Relaxed structures from a DFT study of Ta at the Σ5 (310)[001] symmetric tilt grain boundary in fcc Rh

They can include metastable forms and reference structures, such as a clean host or a free molecule. Learned potentials proposed many of the starting structures, and made any amorphous part.

A periodic cell (Rh151Ta), relaxed in r2SCAN with the first 24 atoms held:
152
Lattice="7.6012 6.0093 0 -7.6012 6.0093 0 0 0 23.541" pbc="T T T"
Rh -1.9 2.79 0.584
Rh 1.9 2.79 0.584
Rh -1.9 8.799 0.584
Rh 1.9 8.799 0.584
Rh 0 0.885 0.99
Rh -3.801 6.894 0.99
Rh 0 6.894 0.99
Rh 3.801 6.894 0.99
Rh -5.701 5.105 1.767
Rh -1.9 5.105 1.767
Rh 1.9 5.105 1.767
Rh 5.701 5.105 1.767
Rh -1.9 2.1 21.774
Rh 1.9 2.1 21.774
Rh -1.9 8.109 21.774
Rh 1.9 8.109 21.774
Rh -3.8 3.89 22.551
Rh 0 3.889 22.551
Rh 3.8 3.89 22.551
Rh 0 9.899 22.551
Rh -5.701 5.795 22.957
Rh -1.9 5.795 22.957
Rh 1.9 5.794 22.957
Rh 5.701 5.795 22.957
Rh -3.801 3.303 2.265
Rh 0.001 3.303 2.265
Rh 3.799 3.301 2.263
Rh 0.002 9.311 2.264
Rh -1.899 1.51 2.851
Rh 1.902 1.507 2.851
Rh -1.899 7.519 2.853
Rh 1.901 7.516 2.851
Rh -3.8 5.703 3.48
Rh -0.002 5.704 3.48
Rh 3.801 5.705 3.478
Rh -0.001 11.714 3.478
Rh -1.901 3.9 4.11
Rh 1.898 3.901 4.109
Rh -1.9 9.914 4.112
Rh 1.902 9.909 4.108
Rh 0.001 2.106 4.683
Rh -3.8 8.116 4.681
Rh -0.001 8.116 4.682
Rh 3.8 8.115 4.682
Rh -5.699 6.329 5.255
Rh -1.902 6.325 5.264
Rh 1.897 6.329 5.255
Rh 5.7 6.329 5.259
Rh -3.802 4.521 5.887
Rh -0.001 4.521 5.887
Rh 3.795 4.52 5.882
Rh 0.002 10.529 5.881
Rh -1.903 2.713 6.504
Rh 1.9 2.704 6.506
Rh -1.903 8.738 6.479
Rh 1.896 8.714 6.507
Rh -0.002 0.921 7.078
Rh -3.804 6.932 7.087
Rh -0.004 6.932 7.087
Rh 3.796 6.93 7.077
Rh -5.717 5.133 7.637
Rh 1.912 5.133 7.638
Rh -1.903 5.139 7.668
Rh 5.698 5.13 7.661
Rh -3.8 3.333 8.286
Rh -0.006 3.334 8.286
Rh 3.79 3.331 8.291
Rh 0.004 9.341 8.29
Rh 1.896 1.526 8.915
Rh -1.905 7.532 8.903
Rh 1.896 7.536 8.915
Rh 5.696 7.494 8.893
Rh -3.791 5.728 9.537
Rh -0.019 5.728 9.536
Rh 3.792 5.731 9.5
Rh 0.002 11.741 9.499
Rh -1.904 3.926 9.994
Rh 1.868 3.948 10.006
Rh -1.904 9.93 10.014
Rh 1.925 9.957 10.005
Rh -0.009 2.135 10.762
Rh -3.797 8.146 10.778
Rh -0.008 8.148 10.778
Rh 3.805 8.144 10.762
Rh 5.698 6.237 11.185
Rh -5.72 6.261 11.19
Ta -1.903 6.305 11.228
Rh 1.912 6.261 11.19
Rh -1.903 3.203 12.353
Rh 1.897 3.186 12.354
Rh -1.903 9.186 12.364
Rh 1.898 9.196 12.354
Rh -3.809 5.097 12.71
Rh -0.002 5.095 12.71
Rh 3.795 5.082 12.747
Rh -0.008 11.091 12.748
Rh 5.696 6.885 13.541
Rh -5.71 6.883 13.553
Rh -1.906 6.856 13.598
Rh 1.899 6.883 13.552
Rh -0.004 2.678 14.041
Rh -3.806 8.688 14.047
Rh -0.002 8.689 14.047
Rh 3.797 8.688 14.04
Rh -1.905 4.471 14.626
Rh 1.905 4.474 14.636
Rh -1.905 10.485 14.627
Rh 1.886 10.483 14.635
Rh -0.006 0.287 15.256
Rh -3.821 6.292 15.266
Rh 0.014 6.292 15.266
Rh 3.801 6.297 15.256
Rh -1.901 2.092 15.886
Rh 1.897 2.091 15.888
Rh -1.901 8.128 15.92
Rh 1.901 8.101 15.887
Rh -3.803 3.89 16.458
Rh -0.001 3.891 16.459
Rh 3.795 3.895 16.459
Rh 0.002 9.904 16.46
Rh -5.709 5.682 17.044
Rh -1.904 5.688 17.033
Rh 1.902 5.683 17.044
Rh 5.698 5.684 17.04
Rh -0.004 1.486 17.66
Rh -3.806 7.495 17.664
Rh 0.001 7.495 17.664
Rh 3.8 7.496 17.66
Rh -1.902 3.299 18.28
Rh 1.897 3.296 18.283
Rh -1.902 9.31 18.281
Rh 1.901 9.306 18.283
Rh -3.803 5.091 18.858
Rh -0.003 5.091 18.858
Rh 3.798 5.09 18.861
Rh -0.002 11.099 18.862
Rh -5.706 6.887 19.436
Rh -1.904 6.888 19.433
Rh 1.898 6.887 19.436
Rh 5.697 6.888 19.433
Rh -0.003 2.685 20.061
Rh -3.804 8.694 20.064
Rh 0 8.694 20.063
Rh 3.799 8.694 20.061
Rh -1.901 4.503 20.689
Rh 1.899 4.503 20.69
Rh -1.901 10.51 20.685
Rh 1.901 10.512 20.691
Rh -0.002 0.29 21.276
Rh -3.801 6.3 21.276
Rh -0.001 6.299 21.275
Rh 3.801 6.298 21.277

A slab (Rh151Ta), relaxed in r2SCAN with the first 24 atoms held:
152
Lattice="7.6012 6.0093 0 -7.6012 6.0093 0 0 0 35.29" pbc="T T F"
Rh -1.902 2.07 15.888
Rh 1.899 2.069 15.888
Rh -1.902 8.079 15.888
Rh 1.899 8.079 15.888
Rh -3.802 3.863 16.633
Rh -0.002 3.863 16.633
Rh 3.799 3.863 16.633
Rh -0.002 9.872 16.633
Rh -5.702 5.768 17.058
Rh -1.902 5.768 17.058
Rh 1.899 5.768 17.058
Rh 5.699 5.768 17.058
Rh -1.902 2.848 18.229
Rh 1.899 2.848 18.229
Rh -1.902 8.857 18.229
Rh 1.899 8.857 18.229
Rh -0.002 0.94 18.611
Rh -3.802 6.949 18.611
Rh -0.002 6.949 18.611
Rh 3.799 6.949 18.611
Rh -5.702 5.164 19.42
Rh -1.902 5.164 19.42
Rh 1.899 5.164 19.42
Rh 5.699 5.164 19.42
Rh -1.905 3.289 6.499
Rh 1.895 3.289 6.499
Rh -1.905 9.299 6.499
Rh 1.895 9.299 6.499
Rh -3.805 5.055 7.047
Rh -0.005 5.055 7.047
Rh 3.796 5.055 7.047
Rh -0.005 11.064 7.047
Rh -5.705 6.868 7.577
Rh -1.904 6.868 7.577
Rh 1.896 6.868 7.577
Rh 5.697 6.868 7.577
Rh -0.005 2.65 8.123
Rh -3.806 8.659 8.123
Rh -0.005 8.659 8.123
Rh 3.795 8.659 8.123
Rh -1.905 4.492 8.762
Rh 1.895 4.492 8.762
Rh -1.905 10.501 8.762
Rh 1.895 10.501 8.762
Rh -0.004 0.3 9.368
Rh -3.804 6.31 9.368
Rh -0.004 6.31 9.368
Rh 3.797 6.31 9.368
Rh -1.904 2.075 9.949
Rh 1.897 2.075 9.949
Rh -1.904 8.085 9.949
Rh 1.897 8.085 9.949
Rh -3.804 3.88 10.558
Rh -0.004 3.881 10.558
Rh 3.797 3.881 10.558
Rh -0.004 9.89 10.558
Rh -5.704 5.673 11.143
Rh -1.903 5.673 11.144
Rh 1.897 5.673 11.143
Rh 5.698 5.673 11.144
Rh -0.003 1.471 11.764
Rh -3.804 7.48 11.764
Rh -0.003 7.48 11.764
Rh 3.797 7.48 11.764
Rh -1.902 3.263 12.363
Rh 1.898 3.263 12.363
Rh -1.903 9.272 12.363
Rh 1.898 9.272 12.363
Rh -3.803 5.067 12.952
Rh -0.003 5.067 12.952
Rh 3.798 5.067 12.952
Rh -0.003 11.076 12.953
Rh -5.704 6.868 13.544
Rh -1.904 6.868 13.545
Rh 1.897 6.868 13.545
Rh 5.698 6.868 13.545
Rh -0.003 2.662 14.163
Rh -3.804 8.671 14.163
Rh -0.003 8.671 14.163
Rh 3.798 8.671 14.162
Rh -1.902 4.473 14.78
Rh 1.899 4.473 14.78
Rh -1.902 10.482 14.781
Rh 1.899 10.482 14.78
Rh -0.001 0.261 15.372
Rh -3.802 6.27 15.372
Rh -0.001 6.27 15.372
Rh 3.799 6.271 15.372
Rh -3.802 3.355 19.916
Rh 0 3.356 19.916
Rh 3.8 3.355 19.917
Rh -0.001 9.364 19.916
Rh -1.902 1.56 20.496
Rh 1.9 1.559 20.493
Rh -1.901 7.568 20.496
Rh 1.898 7.568 20.493
Rh -3.804 5.758 21.128
Rh -0.002 5.759 21.128
Rh 3.796 5.756 21.128
Rh -0.002 11.766 21.128
Rh 1.899 3.946 21.748
Rh -1.903 3.954 21.748
Rh -1.903 9.97 21.738
Rh 1.895 9.956 21.749
Rh -0.002 2.151 22.329
Rh -3.804 8.159 22.338
Rh -0.003 8.158 22.337
Rh 3.797 8.161 22.329
Rh -5.719 6.356 22.907
Rh -1.902 6.361 22.926
Rh 1.913 6.355 22.907
Rh 5.698 6.354 22.926
Rh -3.801 4.565 23.525
Rh -0.006 4.565 23.524
Rh 3.794 4.56 23.532
Rh 0.001 10.569 23.532
Rh -1.904 2.739 24.133
Rh 1.9 2.76 24.149
Rh -1.903 8.755 24.144
Rh 1.893 8.768 24.149
Rh 0.001 0.962 24.731
Rh -3.801 6.973 24.736
Rh -0.008 6.972 24.737
Rh 3.791 6.971 24.732
Rh -5.685 5.185 25.333
Rh 1.877 5.185 25.332
Rh 5.697 5.162 25.342
Rh -1.906 5.177 25.355
Rh -3.815 3.393 25.916
Rh 0.005 3.395 25.916
Rh 3.816 3.384 25.936
Rh -0.022 9.394 25.936
Rh -1.905 1.584 26.515
Rh 1.903 1.574 26.537
Rh 1.887 7.583 26.538
Ta -1.905 7.573 26.624
Rh -3.808 5.744 27.172
Rh -0.002 5.744 27.171
Rh 3.808 5.75 27.16
Rh -0.016 11.759 27.16
Rh 1.922 3.947 27.722
Rh -1.905 3.953 27.706
Rh -1.904 9.994 27.717
Rh 1.872 9.956 27.722
Rh 0.004 2.15 28.236
Rh 3.789 8.16 28.235
Rh -3.824 8.15 28.279
Rh 0.013 8.149 28.279
Rh -5.729 6.349 28.799
Rh 1.92 6.348 28.799
Rh 5.697 6.481 28.819
Rh -1.904 6.354 28.855

A slab (Rh151Ta), relaxed in r2SCAN with the first 24 atoms held:
152
Lattice="7.6012 6.0093 0 -7.6012 6.0093 0 0 0 35.29" pbc="T T F"
Rh -1.902 2.07 15.888
Rh 1.899 2.069 15.888
Rh -1.902 8.079 15.888
Rh 1.899 8.079 15.888
Rh -3.802 3.863 16.633
Rh -0.002 3.863 16.633
Rh 3.799 3.863 16.633
Rh -0.002 9.872 16.633
Rh -5.702 5.768 17.058
Rh -1.902 5.768 17.058
Rh 1.899 5.768 17.058
Rh 5.699 5.768 17.058
Rh -1.902 2.848 18.229
Rh 1.899 2.848 18.229
Rh -1.902 8.857 18.229
Rh 1.899 8.857 18.229
Rh -0.002 0.94 18.611
Rh -3.802 6.949 18.611
Rh -0.002 6.949 18.611
Rh 3.799 6.949 18.611
Rh -5.702 5.164 19.42
Rh -1.902 5.164 19.42
Rh 1.899 5.164 19.42
Rh 5.699 5.164 19.42
Rh -1.905 3.29 6.497
Rh 1.895 3.29 6.497
Rh -1.905 9.299 6.497
Rh 1.895 9.299 6.497
Rh -3.805 5.055 7.045
Rh -0.004 5.055 7.045
Rh 3.796 5.055 7.045
Rh -0.005 11.064 7.045
Rh -5.705 6.868 7.576
Rh -1.904 6.868 7.576
Rh 1.896 6.868 7.575
Rh 5.697 6.868 7.576
Rh -0.005 2.65 8.122
Rh -3.806 8.66 8.122
Rh -0.005 8.66 8.122
Rh 3.795 8.66 8.122
Rh -1.905 4.492 8.761
Rh 1.895 4.492 8.761
Rh -1.905 10.502 8.761
Rh 1.895 10.501 8.761
Rh -0.004 0.301 9.367
Rh -3.804 6.31 9.367
Rh -0.004 6.31 9.367
Rh 3.797 6.31 9.367
Rh -1.904 2.076 9.948
Rh 1.897 2.076 9.948
Rh -1.904 8.085 9.948
Rh 1.897 8.085 9.948
Rh -3.804 3.881 10.557
Rh -0.003 3.881 10.557
Rh 3.797 3.881 10.557
Rh -0.004 9.89 10.557
Rh -5.704 5.673 11.142
Rh -1.903 5.673 11.142
Rh 1.897 5.673 11.143
Rh 5.698 5.673 11.143
Rh -0.003 1.471 11.763
Rh -3.804 7.48 11.763
Rh -0.003 7.48 11.763
Rh 3.798 7.48 11.763
Rh -1.902 3.263 12.362
Rh 1.898 3.263 12.362
Rh -1.902 9.273 12.362
Rh 1.898 9.273 12.362
Rh -3.803 5.067 12.951
Rh -0.003 5.067 12.952
Rh 3.798 5.067 12.952
Rh -0.003 11.077 12.952
Rh -5.704 6.868 13.544
Rh -1.904 6.868 13.544
Rh 1.897 6.868 13.544
Rh 5.698 6.868 13.544
Rh -0.003 2.662 14.162
Rh -3.803 8.672 14.162
Rh -0.003 8.671 14.162
Rh 3.798 8.671 14.162
Rh -1.902 4.473 14.78
Rh 1.899 4.473 14.78
Rh -1.902 10.483 14.78
Rh 1.899 10.482 14.78
Rh -0.001 0.261 15.372
Rh -3.802 6.271 15.372
Rh -0.001 6.27 15.372
Rh 3.8 6.271 15.372
Rh -3.802 3.353 19.914
Rh 0 3.36 19.912
Rh 3.8 3.355 19.921
Rh -0.002 9.369 19.912
Rh -1.896 1.559 20.5
Rh 1.899 1.56 20.5
Rh -1.901 7.569 20.499
Rh 1.892 7.568 20.5
Rh -3.804 5.758 21.129
Rh -0.002 5.753 21.13
Rh 3.798 5.772 21.107
Rh -0.004 11.762 21.13
Rh -1.905 3.952 21.745
Rh 1.899 9.961 21.745
Rh 1.899 3.951 21.754
Rh -1.905 9.96 21.754
Rh -0.017 2.149 22.314
Rh -3.803 8.162 22.338
Rh 0.011 8.158 22.315
Rh 3.798 8.154 22.335
Rh -5.7 6.361 22.927
Rh -1.907 6.36 22.927
Rh 1.897 6.354 22.931
Rh 5.699 6.354 22.931
Rh -3.804 4.544 23.517
Rh -0.006 4.57 23.529
Rh 3.798 4.551 23.54
Rh -0.001 10.579 23.529
Rh -1.898 2.756 24.148
Rh 1.891 8.765 24.148
Rh 1.898 2.76 24.152
Rh -1.904 8.769 24.153
Rh 0.017 0.983 24.725
Rh -3.805 6.982 24.739
Rh -0.025 6.993 24.725
Rh 3.797 6.966 24.733
Rh -5.706 5.174 25.344
Rh -1.902 5.175 25.344
Rh 1.901 5.166 25.345
Rh 5.694 5.165 25.345
Rh -3.804 3.397 25.917
Rh 0.003 3.399 25.928
Rh -0.01 9.408 25.928
Ta 3.796 3.376 26.022
Rh -1.904 1.578 26.529
Rh 1.898 1.578 26.545
Rh -1.907 7.588 26.546
Rh 1.897 7.587 26.528
Rh 0.02 5.739 27.175
Rh -3.804 5.751 27.186
Rh 3.797 5.763 27.167
Rh -0.029 11.748 27.175
Rh -1.898 3.957 27.71
Rh 1.892 9.966 27.71
Rh 1.879 3.962 27.756
Rh -1.886 9.972 27.755
Rh 0.012 8.144 28.249
Rh -0.018 2.134 28.25
Rh -3.805 8.128 28.288
Rh 3.797 8.201 28.261
Rh -5.749 6.359 28.802
Rh -1.859 6.36 28.803
Rh 1.916 6.422 28.811
Rh 5.677 6.422 28.812

A slab (Rh151Ta), relaxed in r2SCAN with the first 24 atoms held:
152
Lattice="7.6012 6.0093 0 -7.6012 6.0093 0 0 0 35.29" pbc="T T F"
Rh -1.902 2.07 15.888
Rh 1.899 2.069 15.888
Rh -1.902 8.079 15.888
Rh 1.899 8.079 15.888
Rh -3.802 3.863 16.633
Rh -0.002 3.863 16.633
Rh 3.799 3.863 16.633
Rh -0.002 9.872 16.633
Rh -5.702 5.768 17.058
Rh -1.902 5.768 17.058
Rh 1.899 5.768 17.058
Rh 5.699 5.768 17.058
Rh -1.902 2.848 18.229
Rh 1.899 2.848 18.229
Rh -1.902 8.857 18.229
Rh 1.899 8.857 18.229
Rh -0.002 0.94 18.611
Rh -3.802 6.949 18.611
Rh -0.002 6.949 18.611
Rh 3.799 6.949 18.611
Rh -5.702 5.164 19.42
Rh -1.902 5.164 19.42
Rh 1.899 5.164 19.42
Rh 5.699 5.164 19.42
Rh -1.906 3.292 6.493
Rh 1.895 3.292 6.493
Rh -1.906 9.302 6.493
Rh 1.895 9.302 6.493
Rh -3.805 5.058 7.041
Rh -0.005 5.058 7.041
Rh 3.796 5.058 7.041
Rh -0.005 11.067 7.041
Rh -5.705 6.871 7.572
Rh -1.905 6.871 7.572
Rh 1.896 6.871 7.572
Rh 5.697 6.871 7.572
Rh -0.006 2.653 8.118
Rh -3.806 8.662 8.118
Rh -0.006 8.662 8.118
Rh 3.795 8.662 8.118
Rh -1.906 4.495 8.757
Rh 1.895 4.495 8.757
Rh -1.906 10.504 8.757
Rh 1.895 10.504 8.757
Rh -0.004 0.303 9.364
Rh -3.805 6.312 9.364
Rh -0.004 6.313 9.364
Rh 3.797 6.313 9.364
Rh -1.904 2.078 9.945
Rh 1.897 2.078 9.945
Rh -1.904 8.087 9.945
Rh 1.897 8.087 9.945
Rh -3.805 3.883 10.554
Rh -0.004 3.883 10.554
Rh 3.797 3.883 10.554
Rh -0.004 9.892 10.554
Rh -5.704 5.675 11.14
Rh -1.903 5.675 11.14
Rh 1.897 5.675 11.14
Rh 5.698 5.675 11.14
Rh -0.003 1.473 11.761
Rh -3.804 7.482 11.761
Rh -0.003 7.482 11.761
Rh 3.797 7.482 11.761
Rh -1.903 3.265 12.36
Rh 1.898 3.265 12.36
Rh -1.903 9.274 12.36
Rh 1.898 9.274 12.36
Rh -0.003 5.069 12.95
Rh 3.798 5.069 12.95
Rh -0.003 11.078 12.95
Rh -3.803 5.069 12.95
Rh -5.704 6.869 13.542
Rh -1.904 6.869 13.543
Rh 1.897 6.869 13.543
Rh 5.697 6.869 13.543
Rh -0.003 2.663 14.161
Rh -3.803 8.672 14.161
Rh -0.003 8.672 14.161
Rh 3.798 8.672 14.161
Rh -1.902 4.474 14.779
Rh 1.899 4.474 14.779
Rh -1.902 10.483 14.779
Rh 1.899 10.483 14.779
Rh -0.001 0.261 15.372
Rh -3.802 6.271 15.371
Rh -0.001 6.271 15.372
Rh 3.8 6.271 15.371
Rh -3.801 3.356 19.921
Rh -0.002 3.354 19.918
Rh 3.799 3.355 19.917
Rh 0.001 9.364 19.918
Rh -1.904 1.559 20.499
Rh 1.898 1.559 20.497
Rh -1.901 7.569 20.497
Rh 1.9 7.568 20.499
Rh -3.804 5.757 21.127
Rh -0.001 5.758 21.125
Rh 3.798 5.757 21.13
Rh -0.004 11.768 21.125
Rh -1.9 3.953 21.753
Rh 1.895 3.953 21.75
Rh -1.902 9.963 21.751
Rh 1.893 9.961 21.754
Rh -0.008 2.147 22.338
Rh -3.803 8.159 22.334
Rh 0.002 8.156 22.338
Rh 3.798 8.177 22.315
Rh -5.707 6.36 22.924
Rh -1.899 6.359 22.923
Rh 1.905 6.361 22.932
Rh 5.691 6.361 22.932
Rh -3.804 4.566 23.536
Rh -0.015 4.563 23.518
Rh 3.797 4.561 23.531
Rh 0.009 10.572 23.518
Rh 1.897 2.755 24.144
Rh -1.905 8.764 24.144
Rh -1.909 2.753 24.155
Rh 1.902 8.762 24.155
Rh -0.007 0.97 24.739
Rh -3.805 6.956 24.72
Rh -0.002 6.979 24.739
Rh 3.797 6.959 24.753
Rh -5.714 5.166 25.345
Rh -1.895 5.166 25.344
Rh 1.905 5.171 25.344
Rh 5.687 5.171 25.344
Rh -3.805 3.392 25.94
Rh 0.014 3.403 25.919
Rh 3.796 3.396 25.93
Rh -0.024 9.412 25.918
Rh -1.919 1.572 26.544
Rh 1.89 1.577 26.527
Rh -1.902 7.586 26.527
Rh 1.909 7.581 26.543
Rh 0.02 5.74 27.188
Rh -3.806 5.753 27.162
Rh -0.03 11.75 27.188
Ta 3.794 5.793 27.258
Rh -1.883 3.964 27.713
Rh 1.905 3.95 27.726
Rh -1.911 9.96 27.724
Rh 1.876 9.974 27.714
Rh -3.805 8.154 28.245
Rh -0.017 2.142 28.252
Rh 0.008 8.151 28.25
Rh 3.795 8.22 28.294
Rh -5.712 6.389 28.787
Rh -1.899 6.387 28.787
Rh 1.932 6.364 28.852
Rh 5.657 6.36 28.851
